Relaxed structures: amorphous Hf63Y27Si10 oxide

A learned potential made each cell by melting and quenching, and DFT then relaxed it at 0 K.

A cell of the glass, with its volume free (Hf22O65Si3Y10), relaxed in r2SCAN+rVV10:
100
Lattice="10.8566 0 0 0 10.8566 0 0 0 10.8566" pbc="T T T"
O 1.399 2.328 0.244
O 9.26 9.838 0.232
O 4.331 1.57 0.499
O 4.205 4.032 0.62
O 10.109 4.42 0.695
O 8.187 6.539 0.743
Y 2.332 8.689 0.859
O 6.998 9.146 0.924
Hf 10.181 6.499 0.999
Hf 8.329 3.121 1.18
Y 5.387 10.607 1.198
O 7.087 1.491 1.343
Y 8.549 10.785 2.118
Hf 3.863 2.643 2.202
O 4.204 8.99 2.157
Y 0.7 2.76 2.277
O 5.705 6.538 2.331
O 3.163 6.697 2.275
O 0.738 6.22 2.364
Hf 7.54 7.647 2.385
O 9.556 2.006 2.523
O 9.569 7.815 2.534
O 2.46 4.159 2.597
Si 4.479 7.517 2.759
O 1.45 9.337 2.791
O 2.324 1.511 2.883
O 7.883 4.109 3.005
Si 2.101 5.677 2.989
O 4.746 0.792 3.103
O 6.99 9.357 3.401
O 5.274 3.288 3.474
O 9.68 10.162 3.834
O 10.732 3.982 3.943
Y 2.917 10.522 3.985
Hf 0.099 8.624 4.092
Hf 6.197 5.049 4.159
O 7.856 1.2 4.259
O 7.203 6.845 4.348
O 4.575 7.79 4.337
Hf 9.009 3.009 4.368
Hf 5.903 1.515 4.581
O 2.093 5.886 4.59
O 10.44 6.931 5.106
Hf 6.288 8.635 5.301
O 2.095 8.717 5.258
O 7.19 3.783 5.488
O 5.501 10.541 5.526
Hf 0.399 5.109 5.575
O 4.799 5.161 5.554
Hf 8.963 10.802 5.647
O 10.111 1.639 5.662
O 2.002 0.569 5.838
O 10.614 9.576 6.017
O 1.712 3.605 6.099
O 9.455 4.235 6.083
Y 3.502 6.933 6.08
O 4.922 2.114 6.161
O 7.994 9.073 6.196
Si 8.003 4.434 6.806
O 7.513 1.031 6.871
Hf 0.896 1.954 6.911
O 5.217 8.005 6.918
Y 9.441 7.618 7.007
Hf 1.714 9.72 6.981
Y 3.772 3.691 7.156
O 7.783 5.978 7.19
O 0.198 5.912 7.512
Hf 5.514 0.671 7.612
O 2.712 8.109 7.855
O 3.69 10.453 7.864
O 2.955 5.611 8.02
O 10.275 2.65 8.159
O 7.745 3.628 8.17
O 0.339 8.518 8.196
O 0.898 0.268 8.311
Hf 8.515 1.67 8.635
O 1.949 2.772 8.561
O 9.017 10.523 8.65
O 4.433 2.074 8.678
O 6.181 9.889 8.663
Hf 1.367 6.832 8.815
Hf 4.521 8.651 8.854
O 5.122 4.581 9.062
O 8.744 7.631 9.143
O 6.704 1.383 9.442
Y 7.233 5.829 9.472
O 6.052 7.591 9.725
Hf 10.678 9.79 9.702
Y 2.71 0.901 9.755
Hf 7.643 9.099 9.828
Hf 0.316 3.359 9.876
O 1.426 5.139 10.114
Hf 3.491 5.269 10.065
Hf 5.546 2.864 10.219
O 3.262 7.218 10.19
O 9.38 2.211 10.469
O 3.965 9.833 10.487
O 0.443 7.695 10.627
O 7.059 4.056 10.844
O 1.331 10.351 10.809

A cell of the glass, with its volume free (Hf22O64Si4Y8), relaxed in r2SCAN+rVV10:
98
Lattice="10.6932 0 0 0 10.6932 0 0 0 10.6932" pbc="T T T"
O 8.086 2.625 0.013
Y 5.064 8.086 0.033
O 4.628 2.055 0.149
Hf 1.53 3.419 0.199
O 10.038 7.258 0.416
O 6.194 5.106 0.643
O 2.201 1.623 0.839
O 1.17 5.386 0.841
O 10.471 2.695 0.93
O 3.803 9.835 0.878
O 3.417 4.123 1.08
Si 8.95 3.081 1.32
O 1.088 9.884 1.338
O 6.648 0.693 1.627
O 8.799 4.626 1.764
O 2.027 7.54 2.004
Hf 0.028 8.312 2.049
O 9.26 9.713 1.976
O 6.061 8.41 2.08
Si 5.864 5.144 2.247
Y 0.254 0.961 2.255
Hf 2.573 5.608 2.398
Y 3.615 2.38 2.489
O 4.562 6.125 2.528
O 8.698 2.121 2.595
O 5.788 3.569 2.601
Hf 2.763 9.487 2.552
Hf 7.419 9.757 2.609
O 1.605 3.652 2.857
O 6.879 5.936 3.229
O 2.289 0.626 3.421
Hf 6.819 2.047 3.463
O 10.111 7.087 3.477
O 3.927 8.58 3.841
O 4.993 1.337 3.861
O 1.033 9.158 3.907
Hf 5.557 7.566 3.999
O 3.669 4.153 4.108
Y 8.827 5.462 4.179
O 7.511 0.297 4.259
O 1.81 5.995 4.304
O 7.388 8.516 4.323
O 10.385 0.931 4.366
O 10.173 3.764 4.78
Hf 1.468 4.068 4.89
O 7.569 2.907 5.14
Hf 0.768 7.561 5.184
Hf 1.278 0.164 5.353
Si 4.321 4.619 5.521
O 5.028 6.084 5.516
O 2.183 2.24 5.598
Hf 9.339 2.044 5.655
Y 4.276 1.48 5.864
O 10.008 6.428 5.906
O 5.566 8.452 6.04
Hf 7.263 9.853 5.977
O 5.307 3.45 6.065
O 3.091 10.282 6.141
O 7.595 5.527 6.197
O 0.347 9.308 6.364
O 3.016 4.562 6.498
O 5.756 0.205 6.783
O 8.54 0.507 6.799
O 0.315 1.43 6.929
O 1.983 7.434 6.863
O 0.667 4.372 7.09
Hf 6.282 6.821 7.215
Hf 6.907 3.823 7.335
O 8.882 3.243 7.483
O 7.614 8.451 7.493
Hf 9.645 5.395 7.575
Hf 4.366 9.606 7.572
Hf 1.839 2.778 7.693
O 5.298 5.18 8.079
O 3.368 1.49 8.168
Y 3.121 6.12 8.211
Hf 0.931 8.671 8.222
O 9.897 7.401 8.409
O 4.797 7.792 8.369
O 7.752 5.44 8.58
Y 9.588 1.324 8.758
O 2.635 9.654 8.85
O 6.165 2.885 8.975
O 2.761 4.027 9.231
Hf 8.581 8.849 9.184
O 10.345 9.935 9.15
O 0.822 2.29 9.33
O 5.144 10.431 9.442
O 7.875 0.041 9.548
O 1.539 7.093 9.521
O 10.292 5.103 9.62
Hf 3.307 0.527 10.092
Hf 4.716 4.219 10.061
Hf 6.479 1.277 10.337
O 4.107 6.162 10.257
O 7.307 7.817 10.313
Si 0.45 6.28 10.374
Y 8.188 5.808 10.663

A cell of the glass, with its volume free (Hf22O65Si3Y10), relaxed in r2SCAN+rVV10:
100
Lattice="10.8904 0 0 0 10.8904 0 0 0 10.8904" pbc="T T T"
Hf 9.892 7.463 0.187
O 3.797 5.122 0.316
O 7.265 6.211 0.43
O 2.549 10.122 0.538
O 7.9 3.384 0.709
O 9.803 5.42 0.722
O 9.646 1.325 0.783
O 6.104 9.692 0.816
O 0.648 3.156 0.946
Hf 0.976 1.073 0.972
O 1.607 5.55 0.953
Y 5.855 7.653 1.446
O 3.442 7.552 1.628
Si 8.635 2.265 1.681
O 9.194 8.191 1.843
Y 4.288 10.863 1.839
Hf 8.028 5.153 1.955
O 0.254 10.46 2.106
Hf 0.356 4.681 2.341
O 5.369 5.449 2.289
Hf 3.35 5.604 2.341
O 2.435 1.117 2.438
O 9.563 3.237 2.648
O 7.759 1.311 2.669
O 2.637 3.725 2.711
Y 1.581 8.781 2.667
Y 9.169 10.223 2.987
O 4.675 1.941 3.183
O 9.592 5.674 3.235
O 1.569 6.446 3.242
O 7.246 6.689 3.2
O 4.894 9.144 3.154
Si 3.045 2.296 3.394
O 7.171 3.952 3.595
O 10.685 8.43 3.961
O 7.84 8.916 4.223
Hf 5.884 5.578 4.296
Hf 9.006 7.318 4.331
Hf 6.45 2.059 4.358
O 0.603 4.373 4.366
O 3.843 5.789 4.352
O 2.077 9.771 4.653
O 6.531 0.123 4.825
Hf 5.922 9.093 4.793
O 2.507 2.102 4.875
Y 9.325 3.902 4.856
O 9.864 10.705 5.025
Hf 1.881 5.771 5.161
O 8.37 5.733 5.619
O 5.953 7.173 5.634
O 8.067 2.051 5.749
Hf 0.439 9.312 5.755
O 5.083 1.943 5.907
O 6.023 4.355 5.935
Y 3.003 0.389 6.123
O 10.61 2.761 6.224
O 1.643 7.513 6.178
O 9.668 7.988 6.248
O 2.917 4.505 6.435
O 4.925 9.766 6.474
Hf 9.755 1.034 6.602
O 0.771 0.221 6.792
O 0.53 5.313 6.835
Y 6.464 0.543 7.138
Hf 1.303 3.419 7.16
Hf 4.558 3.575 7.19
Hf 7.055 5.766 7.166
O 2.889 2.169 7.526
O 8.647 10.475 7.768
O 5.191 5.623 8.007
Hf 0.932 6.882 8.037
O 7.211 7.624 7.988
Y 4.958 8.181 8.146
Hf 9.028 8.429 8.096
O 0.323 8.904 8.109
O 5.596 2.091 8.37
O 3.121 10.708 8.534
O 9.347 1.927 8.602
O 7.673 4.677 8.701
O 2.745 8.044 8.831
O 0.667 3.533 9.047
O 9.94 6.72 8.991
O 5.917 10.059 8.991
Hf 3.862 1.546 9.323
O 3.875 3.648 9.252
O 1.967 5.704 9.278
Hf 1.729 9.736 9.558
Y 9.411 3.922 9.73
Hf 9.282 0.317 9.765
O 0.408 0.271 10.04
O 9.143 9.112 10.045
Y 5.706 5.072 10.078
O 4.911 7.27 10.235
O 7.508 0.691 10.465
Hf 2.106 3.978 10.493
Si 6.193 10.696 10.453
Hf 2.879 6.968 10.622
O 2.527 1.971 10.724
O 5.003 0.862 10.867
O 0.947 8.026 10.879

A cell of the glass, with its volume free (Hf22O67Si4Y10), relaxed in r2SCAN+rVV10:
103
Lattice="10.9728 0 0 0 10.9728 0 0 0 10.9728" pbc="T T T"
Si 1.604 6.103 0.103
O 7.152 6.61 0.09
O 5.955 0.266 0.213
O 10.967 5.985 0.189
O 2.188 4.578 0.396
O 3.407 10.378 0.421
Hf 1.123 2.566 0.515
O 9.645 8.685 0.524
O 8.401 0.977 0.645
O 4.825 7.768 0.674
O 7.25 3.359 0.768
O 0.536 0.609 1.009
Y 1.49 9.462 1.054
O 4.558 2.257 1.163
O 4.675 5.013 1.238
O 2.083 7.245 1.179
O 10.282 3.081 1.271
O 7.123 9.108 1.345
Hf 5.198 9.742 1.445
Hf 6.566 1.711 1.675
O 8.87 6.298 1.659
Y 7.065 5.074 2.046
Hf 9.801 0.977 2.131
Hf 3.961 6.906 2.334
O 2.025 2.689 2.383
Hf 8.733 8.321 2.391
Hf 3.823 3.621 2.518
Y 10.528 5.138 2.56
O 3.768 8.991 2.64
O 5.745 0.092 2.87
O 2.741 5.39 2.933
O 9.283 10.2 2.936
O 5.776 6.443 3.116
O 7.972 1.557 3.228
O 10.439 7.379 3.216
O 5.777 3.275 3.317
O 8.836 4.265 3.437
O 1.192 9.377 3.401
O 10.476 1.966 3.746
O 7.557 8.359 4.045
Si 0.272 8.328 4.256
O 3.751 7.297 4.439
Y 7.213 10.499 4.443
Y 1.435 2.4 4.549
O 3.454 3.561 4.57
Hf 8.778 2.669 4.717
Y 3.109 9.405 4.699
O 0.754 4.693 4.75
Hf 2.732 5.627 4.943
O 2.652 0.581 5.142
O 1.271 7.295 5.061
Y 5.982 7.312 5.092
Hf 5.471 3.554 5.357
O 10.265 8.933 5.369
O 5.299 9.479 5.521
O 7.488 4.053 5.564
O 4.701 5.386 5.679
O 7.485 1.329 5.872
O 10.057 1.829 6.304
Hf 0.101 5.778 6.405
O 9.129 6.41 6.355
O 4.795 1.989 6.45
O 7.896 9.714 6.681
O 1.859 2.65 6.766
O 2.234 5.92 6.948
Hf 3.013 1.051 6.993
Hf 9.344 8.332 7.098
O 2.048 9.689 7.124
O 6.609 6.566 7.216
O 10.238 4.254 7.293
Hf 8.801 0.612 7.381
Hf 7.952 4.929 7.444
O 5.95 4.093 7.486
O 4.108 7.778 7.63
Hf 4.629 5.747 7.739
O 0.174 7.395 7.669
Y 5.777 9.488 7.71
O 10.36 10.113 7.761
Hf 6.141 2.061 8.037
Hf 0.194 2.539 7.984
Hf 2.125 7.72 8.111
O 7.985 2.829 8.158
Si 0.932 10.22 8.272
O 4.422 0.326 8.422
O 1.421 0.787 8.408
O 3.555 4.299 8.539
O 7.128 0.291 8.604
O 9.797 1.304 8.989
O 8.757 8.159 9.064
O 8.668 5.168 9.362
O 1.312 9.248 9.523
O 5.37 2.601 9.739
O 5.092 5.975 9.723
O 2.237 6.579 9.68
O 6.108 8.64 9.675
O 0.221 3.299 9.801
O 2.772 2.308 10.292
Y 8.936 3.003 10.306
Hf 4.183 0.933 10.4
Hf 4.064 4.079 10.374
Hf 9.141 6.788 10.537
Si 5.814 7.246 10.466
Y 7.992 9.98 10.478

A cell of the glass, with its volume free (Hf22O65Si3Y10), relaxed in r2SCAN+rVV10:
100
Lattice="10.8289 0 0 0 10.8289 0 0 0 10.8289" pbc="T T T"
Si 8.865 4.304 0.009
O 0.175 7.978 0.005
Y 5.482 2.856 0.237
Hf 8.946 7.737 0.32
O 7.313 9.016 0.281
Hf 3.8 5.805 0.352
O 5.709 6.627 0.5
Y 3.091 0.174 0.637
O 7.359 4.362 0.571
O 3.569 7.922 0.692
O 1.862 5.881 0.831
Hf 7.84 0.207 0.866
Si 0.5 2.805 0.986
O 0.673 1.182 1.105
O 9.799 3.479 1.132
O 9.553 9.64 1.149
Hf 5.54 8.67 1.291
O 4.659 4.526 1.749
O 3.929 1.843 1.804
Hf 1.641 7.681 1.763
O 1.342 9.743 1.772
O 6.744 1.895 2
O 8.265 6.81 1.958
O 1.41 3.494 2.121
Hf 6.577 5.578 2.158
O 4.224 10.088 2.278
O 9.044 1.056 2.361
O 6.744 10.097 2.446
Hf 10.455 10.586 2.828
O 5.879 7.527 2.926
O 0.26 7.087 2.975
Hf 5.345 0.822 3.117
Hf 3.265 3.502 3.058
O 7.989 4.366 3.238
Y 10.155 5.173 3.239
O 2.832 7.889 3.404
Hf 8.192 2.375 3.708
O 1.07 0.616 3.949
Y 7.76 8.351 3.931
O 4.789 2.684 4.047
O 9.792 9.184 3.975
O 10.117 3.16 4.074
O 3.115 5.181 4.055
O 5.856 5.264 4.054
Y 2.641 9.916 4.084
O 6.786 1.149 4.557
Y 4.424 6.851 4.579
O 8.89 6.453 4.677
O 4.217 0.288 4.855
O 2.27 2.873 5.009
O 9.322 0.955 5.077
Hf 0.341 1.965 5.195
O 0.584 5.468 5.25
Hf 7.4 5.277 5.293
Y 0.079 7.636 5.286
O 7.136 9.512 5.635
O 7.733 3.29 5.738
O 6.43 7.128 5.75
O 1.52 9.282 5.848
Hf 4.328 2.09 5.928
Hf 2.31 4.84 5.978
Hf 7.66 0.49 6.231
O 3.411 6.43 6.483
O 4.27 3.951 6.626
O 9.215 8.362 6.705
O 0.36 1.633 7.151
O 5.976 1.611 7.162
Hf 7.145 8.247 7.342
O 3.043 1.556 7.389
O 7.184 5.259 7.357
Y 1.839 10.48 7.646
O 8.577 1.591 7.743
Hf 7.371 3.291 7.829
O 1.714 4.277 7.926
O 0.281 7.106 7.95
O 4.018 9.895 7.93
Y 4.904 5.498 8.031
O 6.99 10.143 8.016
Si 9.969 8.227 8.141
O 5.562 7.631 8.455
O 10.599 9.672 8.584
Hf 5.426 0.328 8.812
Hf 10.159 1.873 8.904
Hf 2.504 2.702 8.991
O 5.913 3.666 9.04
O 8.652 7.845 9.055
O 3.197 6.522 9.302
Hf 3.861 8.454 9.337
O 1.218 0.997 9.433
O 8.918 3.53 9.366
Y 0.954 5.773 9.539
O 2.157 9.539 9.82
O 3.995 1.499 9.867
O 3.576 4.1 10.074
O 0.782 3.305 10.235
O 9.445 0.635 10.267
O 6.658 1.072 10.282
O 4.887 9.843 10.428
O 9.613 5.726 10.616
Hf 0.26 10.133 10.561

A cell of the glass, with its volume free (Hf22O64Si4Y8), relaxed in r2SCAN+rVV10:
98
Lattice="10.6635 0 0 0 10.6635 0 0 0 10.6635" pbc="T T T"
O 9.658 7.104 0
O 6.468 9.626 0.025
Hf 2.528 4.412 0.176
O 1.274 0.009 0.451
O 3.173 2.501 0.526
Y 5.473 2.81 0.46
O 2.597 6.557 0.664
O 8.231 1.073 0.827
Hf 3.233 0.289 1.058
Si 10.159 3.568 1.215
O 0.736 4.694 1.213
Hf 10.139 0.103 1.258
Si 7.063 5.588 1.377
O 5.125 0.871 1.45
O 0.205 2.098 1.534
O 4.136 4.626 1.463
O 6.917 3.997 1.634
O 8.035 8.723 1.733
O 5.88 6.645 1.922
Hf 6.846 10.545 1.864
O 3.407 9.148 1.967
Y 10.275 7.086 2.079
Hf 3.857 6.456 2.327
O 8.224 6.116 2.385
O 0.223 9.212 2.453
O 9.402 3.625 2.661
O 2.317 0.823 2.772
O 9.416 0.481 3.134
O 2.09 7.343 3.207
O 6.887 1.428 3.277
Y 3.58 2.959 3.383
Hf 7.003 7.679 3.401
Hf 2.085 9.505 3.496
O 6.257 9.489 3.542
Hf 7.546 3.231 3.578
O 2.841 5.109 3.627
Hf 0.156 2.071 3.738
O 5.607 4.055 3.891
O 9.061 7.884 3.947
O 0.19 5.78 4.174
O 4.932 6.933 4.223
Si 1.768 6.146 4.282
Hf 9.84 9.718 4.506
O 0.778 0.349 4.686
O 4.23 1.483 4.655
O 1.743 2.838 4.712
O 9.252 2.502 4.876
O 7.975 4.764 4.962
O 0.8 8.514 5.001
O 3.353 9.567 5.065
Y 6.03 0.513 5.186
Hf 9.244 6.314 5.361
O 7.255 7.091 5.455
O 8.246 10.124 5.641
Hf 5.87 4.994 5.651
O 6.799 2.633 5.816
O 2.267 6.455 5.803
Hf 4.288 7.974 5.9
Y 2.609 1 5.998
Hf 8.699 3.431 6.564
O 4.416 3.807 6.632
O 5.753 9.127 6.595
O 9.653 7.875 6.722
Hf 7.728 8.613 6.894
O 9.519 5.273 7.042
O 4.962 6.339 6.956
Hf 1.087 8.145 7.007
O 10.656 3.019 7.138
O 4.904 0.959 7.222
O 1.113 10.139 7.152
Y 2.489 4.674 7.287
O 6.925 4.657 7.389
O 3.122 8.262 7.521
Hf 5.892 2.659 7.77
O 2.078 1.767 8.124
O 8.04 2.303 8.069
O 1.249 6.35 8.232
O 7.659 9.921 8.422
Si 0.659 2.503 8.484
O 7.467 7.326 8.496
Hf 5.844 5.931 8.812
Y 5.273 9.979 8.782
Hf 1.413 10.519 9.118
O 10.434 1.36 9.25
O 3.422 5.346 9.175
Y 9.998 5.529 9.22
O 1.183 8.564 9.209
O 1.165 3.862 9.266
O 5.503 3.958 9.336
Hf 2.832 7.348 9.44
Hf 8.241 0.879 9.466
O 6.201 1.396 9.497
O 4.834 7.624 9.456
O 3.347 10.327 9.709
O 9.411 9.848 10.23
Hf 8.027 8.345 10.278
O 9.35 3.832 10.521
O 7.146 6.019 10.498
